Relaxed structures from a DFT study of S substituting for Cu at the (101)[010] symmetric tilt grain boundary in θ-CuAl2

They can include metastable forms and reference structures, such as a clean host or a free molecule. Learned potentials proposed many of the starting structures, and made any amorphous part.

A slab (Al112Cu55S), relaxed in r2SCAN with the first 28 atoms held:
168
Lattice="9.0021 -3.8423 0 6.0014 7.6847 0 0 0 38.04" pbc="T T F"
Cu 5.957 0.001 16.125
Cu 11.958 0.001 16.125
Cu 8.958 3.843 16.125
Cu 14.96 3.843 16.125
Al 8.061 -1.443 16.526
Al 5.061 2.399 16.526
Al 11.062 2.399 16.526
Al 8.061 6.241 16.526
Cu 6.03 -1.553 18.077
Al 4.078 0.04 18.078
Al 10.079 0.041 18.078
Al 1.004 0.894 18.084
Al 7.005 0.895 18.084
Cu 3.03 2.289 18.077
Cu 9.031 2.29 18.077
Al 7.079 3.883 18.078
Al 13.08 3.883 18.078
Al 4.005 4.737 18.084
Al 10.006 4.737 18.084
Cu 6.03 6.132 18.077
Al 8.042 -1.456 19.645
Al 5.041 2.386 19.645
Al 11.043 2.386 19.645
Al 8.042 6.228 19.645
Cu 5.951 -0.002 20.035
Cu 11.953 -0.001 20.035
Cu 8.952 3.841 20.035
Cu 14.954 3.84 20.035
Al 7.313 -2.097 6.499
Al 4.312 1.746 6.497
Al 10.315 1.747 6.495
Al 7.309 5.585 6.497
Cu 5.967 -0.025 6.763
Cu 11.969 -0.025 6.76
Cu 8.968 3.818 6.761
Cu 14.97 3.818 6.761
Al 3.989 -1.569 7.146
Al 9.992 -1.566 7.144
Al 6.99 2.276 7.146
Al 12.993 2.276 7.142
Al 2.007 -0.078 8.303
Al 8.01 -0.078 8.304
Al 5.008 3.766 8.303
Al 11.011 3.763 8.303
Cu 5.995 -1.619 8.654
Cu 2.995 2.224 8.653
Cu 8.996 2.224 8.652
Cu 5.995 6.066 8.653
Al 8.014 -3.143 9.007
Al 5.013 0.7 9.006
Al 11.014 0.7 9.004
Al 8.013 4.542 9.006
Al 3.953 -1.643 10.179
Al 9.956 -1.641 10.179
Al 6.954 2.2 10.18
Al 12.955 2.199 10.178
Cu 2.978 0.692 10.527
Cu 8.979 0.692 10.528
Cu 5.978 4.534 10.528
Cu 11.98 4.534 10.528
Al 6.944 -0.802 10.855
Al 3.942 3.041 10.855
Al 9.945 3.04 10.855
Al 6.942 6.883 10.855
Al 8.026 -3.155 12.045
Al 5.025 0.688 12.044
Al 11.027 0.688 12.044
Al 8.025 4.53 12.043
Cu 2.982 -0.811 12.395
Cu 8.983 -0.811 12.396
Cu 5.982 3.032 12.396
Cu 11.983 3.031 12.396
Al 2.024 1.539 12.719
Al 8.025 1.538 12.72
Al 5.023 5.38 12.72
Al 11.026 5.38 12.72
Al 6.94 -0.813 13.91
Al 3.938 3.029 13.909
Al 9.94 3.028 13.909
Al 6.938 6.871 13.908
Cu 8.982 -2.309 14.269
Cu 5.981 1.533 14.27
Cu 11.982 1.533 14.269
Cu 8.982 5.375 14.269
Al 3.948 0.022 14.591
Al 9.949 0.021 14.591
Al 6.948 3.865 14.591
Al 12.951 3.863 14.59
Al 2.082 1.533 15.72
Al 8.083 1.533 15.72
Al 5.082 5.375 15.72
Al 11.085 5.375 15.718
Al 5.08 5.376 20.449
Al 11.083 5.372 20.448
Al 2.079 1.532 20.453
Al 8.084 1.53 20.451
Al 3.948 0.027 21.576
Al 9.951 0.024 21.582
Al 6.948 3.868 21.569
Al 12.949 3.871 21.578
Cu 8.984 -2.307 21.898
Cu 5.984 1.534 21.887
Cu 11.985 1.531 21.9
Cu 8.985 5.37 21.898
Al 6.949 6.876 22.242
Al 6.948 -0.81 22.254
Al 3.942 3.027 22.25
Al 9.942 3.026 22.251
Al 2.035 1.527 23.435
Al 8.038 1.528 23.439
Al 5.04 5.376 23.43
Al 11.043 5.375 23.429
Cu 2.994 -0.823 23.773
Cu 8.996 -0.815 23.79
Cu 5.991 3.021 23.769
Cu 11.986 3.026 23.779
Al 8.032 -3.154 24.12
Al 5.039 0.684 24.108
Al 11.046 0.68 24.128
Al 8.044 4.517 24.123
Al 6.953 -0.797 25.317
Al 3.957 3.032 25.313
Al 9.955 3.028 25.326
Al 6.951 6.871 25.296
Cu 3.004 0.686 25.625
Cu 5.996 4.532 25.621
Cu 11.991 4.536 25.637
Cu 9.004 0.681 25.656
Al 9.968 -1.668 25.999
Al 3.963 -1.648 25.994
Al 6.967 2.187 25.98
Al 12.957 2.18 25.988
Al 8.049 -3.16 27.149
Al 5.066 0.697 27.188
Al 11.039 0.677 27.196
Al 8.039 4.527 27.158
Cu 6.006 -1.634 27.5
Cu 3.031 2.172 27.504
Cu 9.009 2.168 27.53
Cu 6.009 6.024 27.507
Al 2.044 -0.175 27.808
Al 5.042 3.675 27.831
Al 11.034 3.717 27.846
Al 8.063 -0.181 27.906
Al 12.953 2.168 28.947
Al 10.022 -1.725 29.043
Al 3.986 -1.635 29.028
Al 6.952 2.186 29.014
Cu 6.048 -0.147 29.441
Cu 2.968 3.695 29.392
Cu 8.99 3.728 29.363
Cu 6.005 7.582 29.398
Al 7.034 -2.425 29.658
Al 6.927 5.207 29.732
Al 3.984 1.423 29.75
Al 9.921 1.422 29.757
Al 2.07 -0.185 30.683
Al 4.975 3.777 30.924
Al 11.045 3.806 30.874
Al 7.945 0.1 31.09
Cu 12.032 1.513 31.214
Cu 5.941 1.506 31.293
Cu 9.037 5.265 31.261
Al 13.722 3.197 31.384
Al 10.706 -0.489 31.517
Al 7.688 3.193 31.524
Al 4.68 -0.628 31.553
S 8.945 -1.218 32.639

A slab (Al112Cu55S), relaxed in r2SCAN with the first 28 atoms held:
168
Lattice="9.0021 -3.8423 0 6.0014 7.6847 0 0 0 38.04" pbc="T T F"
Cu 5.957 0.001 16.125
Cu 11.958 0.001 16.125
Cu 8.958 3.843 16.125
Cu 14.96 3.843 16.125
Al 8.061 -1.443 16.526
Al 5.061 2.399 16.526
Al 11.062 2.399 16.526
Al 8.061 6.241 16.526
Cu 6.03 -1.553 18.077
Al 4.078 0.04 18.078
Al 10.079 0.041 18.078
Al 1.004 0.894 18.084
Al 7.005 0.895 18.084
Cu 3.03 2.289 18.077
Cu 9.031 2.29 18.077
Al 7.079 3.883 18.078
Al 13.08 3.883 18.078
Al 4.005 4.737 18.084
Al 10.006 4.737 18.084
Cu 6.03 6.132 18.077
Al 8.042 -1.456 19.645
Al 5.041 2.386 19.645
Al 11.043 2.386 19.645
Al 8.042 6.228 19.645
Cu 5.951 -0.002 20.035
Cu 11.953 -0.001 20.035
Cu 8.952 3.841 20.035
Cu 14.954 3.84 20.035
S 11.421 3.29 6.037
Al 7.431 -1.965 6.435
Al 4.338 1.682 6.54
Al 7.441 5.761 6.467
Al 10.224 1.381 6.672
Cu 9.011 -3.782 6.753
Cu 6.046 0.004 6.758
Al 13.281 2.083 6.75
Cu 3.099 3.738 6.827
Al 10.081 -1.515 7.083
Al 3.969 -1.283 7.166
Al 6.996 2.23 7.287
Al 10.774 3.914 8.239
Al 8.091 -0.105 8.318
Al 5.046 3.755 8.342
Al 1.925 0.002 8.385
Cu 5.989 -1.62 8.601
Cu 9.042 2.222 8.631
Cu 5.979 6.098 8.623
Cu 3.039 2.206 8.713
Al 7.993 4.51 8.832
Al 8.007 -3.111 8.957
Al 5.083 0.701 9.077
Al 11.092 0.663 9.127
Al 3.926 -1.663 10.16
Al 9.941 -1.678 10.191
Al 7.018 2.224 10.196
Al 13.003 2.213 10.191
Cu 8.996 0.682 10.54
Cu 11.974 4.503 10.459
Cu 6.012 4.552 10.517
Cu 2.991 0.685 10.554
Al 6.96 -0.839 10.827
Al 3.961 3.045 10.896
Al 9.947 3.03 10.853
Al 6.937 6.883 10.885
Al 8.017 -3.157 12.037
Al 5.052 0.66 12.048
Al 8.039 4.53 12.038
Al 11.02 0.689 12.07
Cu 2.999 -0.821 12.399
Cu 8.98 -0.819 12.406
Cu 5.998 3.028 12.384
Cu 11.986 3.035 12.384
Al 2.016 1.523 12.737
Al 8.04 1.527 12.737
Al 5.033 5.382 12.716
Al 11.047 5.372 12.703
Al 6.945 -0.821 13.921
Al 3.946 3.029 13.91
Al 9.951 3.034 13.906
Al 6.948 6.868 13.912
Cu 8.984 -2.314 14.276
Cu 5.986 1.53 14.264
Cu 11.988 1.534 14.268
Cu 8.993 5.371 14.269
Al 3.951 0.019 14.593
Al 9.947 0.016 14.604
Al 6.957 3.863 14.581
Al 12.954 3.867 14.578
Al 2.085 1.528 15.722
Al 8.086 1.534 15.722
Al 5.087 5.371 15.715
Al 11.09 5.373 15.72
Al 8.081 1.533 20.449
Al 5.078 5.378 20.448
Al 11.081 5.376 20.45
Al 2.078 1.535 20.452
Al 3.947 0.029 21.577
Al 9.948 0.03 21.577
Al 6.946 3.871 21.573
Al 12.947 3.872 21.576
Cu 8.983 -2.308 21.894
Cu 5.983 1.534 21.894
Cu 11.985 1.534 21.895
Cu 8.982 5.377 21.893
Al 6.942 -0.812 22.249
Al 3.942 3.029 22.248
Al 9.946 3.031 22.248
Al 6.944 6.874 22.247
Al 2.035 1.533 23.434
Al 8.038 1.533 23.433
Al 5.037 5.377 23.433
Al 11.036 5.375 23.435
Cu 2.988 -0.814 23.776
Cu 8.989 -0.813 23.776
Cu 5.989 3.029 23.774
Cu 11.99 3.029 23.776
Al 8.037 -3.157 24.122
Al 5.035 0.687 24.122
Al 11.037 0.686 24.122
Al 8.036 4.529 24.121
Al 6.951 -0.807 25.311
Al 3.951 3.035 25.312
Al 9.952 3.035 25.312
Al 6.951 6.877 25.312
Cu 2.988 0.691 25.639
Cu 8.99 0.691 25.639
Cu 5.99 4.533 25.638
Cu 11.992 4.533 25.64
Al 3.954 -1.652 25.988
Al 9.954 -1.652 25.988
Al 6.955 2.19 25.987
Al 12.956 2.19 25.987
Al 8.043 -3.147 27.169
Al 5.041 0.696 27.168
Al 11.044 0.697 27.168
Al 8.043 4.538 27.168
Cu 6.004 -1.655 27.508
Cu 3.003 2.188 27.509
Cu 9.006 2.187 27.508
Cu 6.005 6.029 27.508
Al 5.037 3.687 27.85
Al 2.037 -0.155 27.851
Al 8.038 -0.155 27.851
Al 11.038 3.688 27.85
Al 3.978 -1.654 29.034
Al 9.978 -1.655 29.035
Al 6.978 2.189 29.035
Al 12.978 2.188 29.033
Cu 5.994 -0.125 29.373
Cu 2.992 3.717 29.374
Cu 8.994 3.717 29.374
Cu 5.993 7.559 29.374
Al 6.977 -2.429 29.733
Al 3.976 1.412 29.733
Al 9.975 1.411 29.733
Al 6.976 5.255 29.733
Al 1.997 -0.08 30.887
Al 7.996 -0.081 30.891
Al 4.998 3.762 30.886
Al 10.999 3.761 30.885
Cu 9.021 -2.379 31.271
Cu 6.02 1.464 31.27
Cu 12.021 1.463 31.268
Cu 9.021 5.306 31.269
Al 4.679 -0.605 31.533
Al 10.675 -0.602 31.536
Al 7.675 3.24 31.535
Al 13.678 3.239 31.533

A slab (Al112Cu55S), relaxed in r2SCAN with the first 28 atoms held:
168
Lattice="9.0021 -3.8423 0 6.0014 7.6847 0 0 0 38.04" pbc="T T F"
Cu 5.957 0.001 16.125
Cu 11.958 0.001 16.125
Cu 8.958 3.843 16.125
Cu 14.96 3.843 16.125
Al 8.061 -1.443 16.526
Al 5.061 2.399 16.526
Al 11.062 2.399 16.526
Al 8.061 6.241 16.526
Cu 6.03 -1.553 18.077
Al 4.078 0.04 18.078
Al 10.079 0.041 18.078
Al 1.004 0.894 18.084
Al 7.005 0.895 18.084
Cu 3.03 2.289 18.077
Cu 9.031 2.29 18.077
Al 7.079 3.883 18.078
Al 13.08 3.883 18.078
Al 4.005 4.737 18.084
Al 10.006 4.737 18.084
Cu 6.03 6.132 18.077
Al 8.042 -1.456 19.645
Al 5.041 2.386 19.645
Al 11.043 2.386 19.645
Al 8.042 6.228 19.645
Cu 5.951 -0.002 20.035
Cu 11.953 -0.001 20.035
Cu 8.952 3.841 20.035
Cu 14.954 3.84 20.035
Al 7.327 -2.059 6.474
Al 4.31 1.72 6.507
Al 7.411 5.724 6.479
Al 10.237 1.553 6.626
Cu 5.978 -0.023 6.762
Cu 3.017 3.798 6.78
Cu 14.934 3.849 6.766
Al 10.013 -1.541 7.117
Al 3.957 -1.461 7.196
Al 12.936 2.294 7.174
Al 6.969 2.231 7.252
Al 8.043 -0.092 8.298
Al 1.941 -0.014 8.349
Al 5.03 3.786 8.28
Al 10.942 3.773 8.317
Cu 5.976 -1.63 8.635
Cu 9.006 2.242 8.611
Cu 6 6.08 8.632
Cu 3.009 2.228 8.671
Al 8.014 4.511 8.864
Al 7.993 -3.126 8.997
Al 5.03 0.698 9.028
Al 11.056 0.689 9.089
Al 3.94 -1.67 10.177
Al 9.95 -1.657 10.186
Al 6.984 2.214 10.172
Al 12.977 2.227 10.184
Cu 2.988 0.683 10.536
Cu 8.982 0.688 10.523
Cu 5.993 4.545 10.504
Cu 11.98 4.539 10.535
Al 6.952 -0.812 10.845
Al 9.942 3.04 10.845
Al 3.947 3.046 10.861
Al 6.937 6.885 10.866
Al 8.023 -3.153 12.05
Al 5.03 0.678 12.044
Al 8.035 4.526 12.026
Al 11.017 0.693 12.055
Cu 2.985 -0.817 12.398
Cu 8.983 -0.81 12.404
Cu 5.987 3.033 12.376
Cu 11.985 3.033 12.401
Al 2.019 1.534 12.717
Al 8.031 1.539 12.718
Al 5.026 5.38 12.707
Al 11.034 5.38 12.728
Al 6.943 -0.811 13.916
Al 3.944 3.03 13.905
Al 9.943 3.027 13.912
Al 6.94 6.872 13.905
Cu 8.984 -2.31 14.272
Cu 5.98 1.535 14.262
Cu 11.989 1.531 14.27
Cu 8.984 5.372 14.265
Al 3.948 0.021 14.593
Al 9.948 0.022 14.597
Al 6.954 3.861 14.577
Al 12.954 3.862 14.593
Al 2.083 1.533 15.722
Al 8.08 1.536 15.717
Al 5.09 5.369 15.717
Al 11.085 5.375 15.72
Al 8.081 1.532 20.45
Al 11.083 5.373 20.449
Al 2.077 1.534 20.451
Al 5.081 5.375 20.454
Al 3.946 0.026 21.572
Al 9.946 0.028 21.578
Al 6.948 3.868 21.581
Al 12.951 3.867 21.575
Cu 8.983 -2.311 21.902
Cu 5.983 1.531 21.9
Cu 11.984 1.532 21.895
Cu 8.983 5.374 21.89
Al 3.947 3.033 22.244
Al 6.942 6.871 22.245
Al 6.941 -0.814 22.254
Al 9.944 3.029 22.25
Al 2.037 1.535 23.431
Al 8.037 1.533 23.439
Al 5.036 5.374 23.435
Al 11.033 5.372 23.435
Cu 2.984 -0.818 23.768
Cu 8.987 -0.815 23.781
Cu 5.987 3.026 23.782
Cu 11.991 3.029 23.774
Al 8.042 -3.166 24.125
Al 5.031 0.684 24.124
Al 11.033 0.688 24.12
Al 8.033 4.53 24.12
Al 6.949 -0.812 25.313
Al 3.946 3.036 25.311
Al 9.947 3.041 25.309
Al 6.948 6.876 25.325
Cu 2.986 0.689 25.625
Cu 8.99 0.691 25.645
Cu 5.993 4.534 25.644
Cu 11.995 4.528 25.637
Al 3.951 -1.656 25.981
Al 9.948 -1.664 25.998
Al 6.96 2.195 26.001
Al 12.964 2.187 25.984
Al 8.022 -3.173 27.191
Al 5.038 0.685 27.156
Al 11.046 0.693 27.159
Al 8.059 4.54 27.184
Cu 6.001 -1.67 27.512
Cu 3.006 2.182 27.508
Cu 9.012 2.2 27.514
Cu 6.006 6.012 27.535
Al 2.043 -0.164 27.835
Al 8.036 -0.142 27.846
Al 5.048 3.673 27.836
Al 11.048 3.676 27.853
Al 3.958 -1.656 29.019
Al 9.955 -1.668 28.973
Al 6.991 2.188 29.04
Al 12.974 2.168 29.057
Cu 5.997 -0.135 29.36
Cu 3.002 3.701 29.38
Cu 9.042 3.702 29.426
Cu 5.997 7.546 29.385
Al 6.907 -2.459 29.743
Al 3.97 1.358 29.72
Al 9.992 1.397 29.703
Al 7.002 5.252 29.749
Al 5.072 3.664 30.786
Al 1.992 -0.06 30.929
Al 8.025 -0.101 30.877
Al 10.952 3.874 31.065
Cu 9.012 -2.374 31.217
Cu 12.042 1.295 31.293
Cu 6.052 1.413 31.265
Cu 8.968 5.337 31.291
Al 10.75 -0.786 31.48
Al 4.702 -0.649 31.53
Al 7.704 3.2 31.548
Al 13.712 3.291 31.507
S 11.973 2.863 32.904
